Relaxed surfaces of CdV4Mg3F16 (Imm2)

Miller indices refer to the conventional cell with roughly a = 6.8 Å, b = 6.8 Å, c = 12.7 Å. A slab's termination, or an adsorbate's site, needn't be the most stable one. Unless it was free, the lattice is the bulk crystal's, which may come from another functional.

A (100) slab (3 Cd, 48 F, 9 Mg and 12 V atoms), relaxed in r2SCAN:
72
Lattice="6.7461 0 0 0 12.81 0 0 0 23.9592" pbc="T T F"
F 0 12.787 7.304
F 0 3.219 7.358
F 0 9.644 7.374
F 0 6.381 7.456
Mg 0 11.232 8.436
V 0 1.581 8.528
F 2.036 4.653 8.502
F 4.71 4.653 8.502
Mg 0 4.767 8.524
Cd 3.373 6.38 8.513
F 2.074 8.141 8.525
F 4.673 8.141 8.525
F 2.09 11.329 8.528
F 4.656 11.329 8.528
F 2.12 1.47 8.565
F 4.626 1.47 8.565
V 0 8.041 8.614
V 3.373 9.716 8.64
V 3.373 3.103 8.663
Mg 3.373 12.787 8.803
F 0 12.698 9.814
F 0 3.27 9.906
F 0 9.737 9.904
F 0 6.32 9.974
F 3.373 3.3 10.688
F 3.373 6.357 10.709
F 3.373 9.653 10.666
F 3.373 12.752 10.72
F 1.353 1.735 11.98
V 3.373 1.65 11.98
F 5.394 1.735 11.98
V 0 3.312 11.98
Mg 3.373 4.845 11.98
F 1.369 4.895 11.98
F 5.377 4.895 11.98
Mg 0 6.382 11.98
F 1.304 7.925 11.98
F 5.442 7.925 11.98
V 3.373 7.996 11.98
V 0 9.563 11.98
F 1.435 11.084 11.98
F 5.311 11.084 11.98
Mg 3.373 11.169 11.98
Cd 0 12.782 11.98
F 3.373 12.752 13.239
F 3.373 3.3 13.271
F 3.373 6.357 13.25
F 3.373 9.653 13.293
F 0 6.32 13.985
F 0 3.27 14.053
F 0 9.737 14.055
F 0 12.698 14.145
Mg 3.373 12.787 15.156
V 3.373 3.103 15.296
V 0 8.041 15.346
V 3.373 9.716 15.319
F 2.12 1.47 15.394
F 4.626 1.47 15.394
V 0 1.581 15.431
Mg 0 4.767 15.435
Cd 3.373 6.38 15.446
F 2.074 8.141 15.434
F 4.673 8.141 15.434
F 2.09 11.329 15.431
F 4.656 11.329 15.431
F 2.036 4.653 15.457
F 4.71 4.653 15.457
Mg 0 11.232 15.523
F 0 6.381 16.503
F 0 3.219 16.601
F 0 9.644 16.585
F 0 12.787 16.655

A (100) slab with H added as an adsorbate (3 Cd, 48 F, 1 H, 9 Mg and 12 V atoms, net moment 0.9 μB), relaxed in r2SCAN with the first 44 atoms held:
73
Lattice="6.7461 0 0 0 12.81 0 0 0 23.9592" pbc="T T F"
F 0 3.219 6.108
F 0 9.644 6.124
F 0 12.787 6.054
F 0 6.381 6.206
Mg 0 11.232 7.186
F 2.12 1.47 7.315
F 4.626 1.47 7.315
V 0 1.581 7.278
F 2.036 4.653 7.252
F 4.71 4.653 7.252
Mg 0 4.767 7.274
Cd 3.373 6.38 7.263
F 2.074 8.141 7.275
F 4.673 8.141 7.275
F 2.09 11.329 7.278
F 4.656 11.329 7.278
V 3.373 3.103 7.413
V 0 8.041 7.364
V 3.373 9.716 7.39
Mg 3.373 12.787 7.553
F 0 12.698 8.564
F 0 3.27 8.656
F 0 6.32 8.724
F 0 9.737 8.654
F 3.373 3.3 9.438
F 3.373 9.653 9.416
F 3.373 6.357 9.459
F 3.373 12.752 9.47
F 1.353 1.735 10.73
V 3.373 1.65 10.73
F 5.394 1.735 10.73
V 0 3.312 10.73
Mg 3.373 4.845 10.73
F 1.369 4.895 10.73
F 5.377 4.895 10.73
Mg 0 6.382 10.73
F 1.304 7.925 10.73
F 5.442 7.925 10.73
V 3.373 7.996 10.73
V 0 9.563 10.73
F 1.435 11.084 10.73
F 5.311 11.084 10.73
Mg 3.373 11.169 10.73
Cd 0 12.782 10.73
F 3.373 3.273 11.984
F 3.373 6.371 12.03
F 3.373 9.687 12.002
F 3.373 12.755 11.996
F 0.001 6.365 12.696
F 0.001 3.172 12.784
F 0.001 9.739 12.789
F 0.003 12.735 12.905
F 1.968 8.19 13.842
F 4.78 8.188 13.84
Mg 3.374 12.774 13.923
V 3.374 3.143 14.005
F 1.995 4.637 14.046
F 4.753 4.637 14.046
V 0.001 8.042 14.003
V 3.375 9.655 14.019
F 2.109 1.472 14.144
F 4.64 1.472 14.142
Mg 0.001 4.785 14.131
V 0.001 1.582 14.192
F 2.083 11.306 14.19
F 4.665 11.307 14.188
Mg 0.001 11.222 14.279
Cd 3.373 6.393 14.611
F 0.001 6.472 15.154
F 0 3.199 15.31
F 0 9.574 15.27
F 0 0.003 15.394
H 3.378 6.968 16.208

A (100) slab (3 Cd, 48 F, 9 Mg and 12 V atoms), relaxed in r2SCAN with the first 44 atoms held:
72
Lattice="6.7461 0 0 0 12.81 0 0 0 23.9592" pbc="T T F"
F 0 3.219 6.108
F 0 9.644 6.124
F 0 12.787 6.054
F 0 6.381 6.206
Mg 0 11.232 7.186
F 2.12 1.47 7.315
F 4.626 1.47 7.315
V 0 1.581 7.278
F 2.036 4.653 7.252
F 4.71 4.653 7.252
Mg 0 4.767 7.274
Cd 3.373 6.38 7.263
F 2.074 8.141 7.275
F 4.673 8.141 7.275
F 2.09 11.329 7.278
F 4.656 11.329 7.278
V 3.373 3.103 7.413
V 0 8.041 7.364
V 3.373 9.716 7.39
Mg 3.373 12.787 7.553
F 0 12.698 8.564
F 0 3.27 8.656
F 0 6.32 8.724
F 0 9.737 8.654
F 3.373 3.3 9.438
F 3.373 9.653 9.416
F 3.373 6.357 9.459
F 3.373 12.752 9.47
F 1.353 1.735 10.73
V 3.373 1.65 10.73
F 5.394 1.735 10.73
V 0 3.312 10.73
Mg 3.373 4.845 10.73
F 1.369 4.895 10.73
F 5.377 4.895 10.73
Mg 0 6.382 10.73
F 1.304 7.925 10.73
F 5.442 7.925 10.73
V 3.373 7.996 10.73
V 0 9.563 10.73
F 1.435 11.084 10.73
F 5.311 11.084 10.73
Mg 3.373 11.169 10.73
Cd 0 12.782 10.73
F 3.372 3.278 11.99
F 3.372 6.367 12.027
F 3.371 9.678 12.018
F 3.374 12.753 11.995
F 0 6.359 12.709
F 0.001 3.184 12.791
F 0.003 9.746 12.798
F 0.004 12.731 12.907
Mg 3.375 12.79 13.916
V 3.375 3.125 14.01
V 0.004 8.053 14.032
F 1.999 8.203 13.983
F 4.753 8.199 13.984
V 3.377 9.705 14.033
F 2.11 1.47 14.149
F 4.64 1.47 14.149
F 1.987 4.603 14.072
F 4.76 4.606 14.075
Mg 0 4.776 14.141
V 0.003 1.586 14.195
F 2.086 11.33 14.193
F 4.665 11.331 14.193
Mg 0.003 11.235 14.283
Cd 3.368 6.39 14.448
F 0.005 6.459 15.179
F 0.002 3.203 15.331
F 0.004 9.613 15.302
F 0.001 0.003 15.406

A (100) slab (3 Cd, 48 F, 9 Mg and 12 V atoms), relaxed in HSE06+D4 with the first 44 atoms held:
72
Lattice="6.7461 0 0 0 12.81 0 0 0 23.9592" pbc="T T F"
F 0 3.219 6.108
F 0 9.644 6.124
F 0 12.787 6.054
F 0 6.381 6.206
Mg 0 11.232 7.186
F 2.12 1.47 7.315
F 4.626 1.47 7.315
V 0 1.581 7.278
F 2.036 4.653 7.252
F 4.71 4.653 7.252
Mg 0 4.767 7.274
Cd 3.373 6.38 7.263
F 2.074 8.141 7.275
F 4.673 8.141 7.275
F 2.09 11.329 7.278
F 4.656 11.329 7.278
V 3.373 3.103 7.413
V 0 8.041 7.364
V 3.373 9.716 7.39
Mg 3.373 12.787 7.553
F 0 12.698 8.564
F 0 3.27 8.656
F 0 6.32 8.724
F 0 9.737 8.654
F 3.373 3.3 9.438
F 3.373 9.653 9.416
F 3.373 6.357 9.459
F 3.373 12.752 9.47
F 1.353 1.735 10.73
V 3.373 1.65 10.73
F 5.394 1.735 10.73
V 0 3.312 10.73
Mg 3.373 4.845 10.73
F 1.369 4.895 10.73
F 5.377 4.895 10.73
Mg 0 6.382 10.73
F 1.304 7.925 10.73
F 5.442 7.925 10.73
V 3.373 7.996 10.73
V 0 9.563 10.73
F 1.435 11.084 10.73
F 5.311 11.084 10.73
Mg 3.373 11.169 10.73
Cd 0 12.782 10.73
F 3.373 3.3 12.02
F 3.373 6.357 11.998
F 3.373 9.653 12.04
F 3.373 12.754 11.988
F 0 6.318 12.735
F 0 3.267 12.806
F 0 9.73 12.807
F 0 12.703 12.895
Mg 3.373 12.789 13.903
V 3.373 3.108 14.045
F 2.126 1.475 14.141
F 4.62 1.475 14.141
V 0 8.039 14.11
V 3.373 9.718 14.067
V 0 1.577 14.193
F 2.041 4.664 14.219
F 4.705 4.664 14.219
Mg 0 4.764 14.19
Cd 3.373 6.38 14.184
F 2.084 8.132 14.197
F 4.662 8.132 14.197
F 2.095 11.33 14.183
F 4.651 11.33 14.183
Mg 0 11.233 14.273
F 0 6.367 15.266
F 0 9.652 15.34
F 0 3.221 15.357
F 0 12.779 15.413
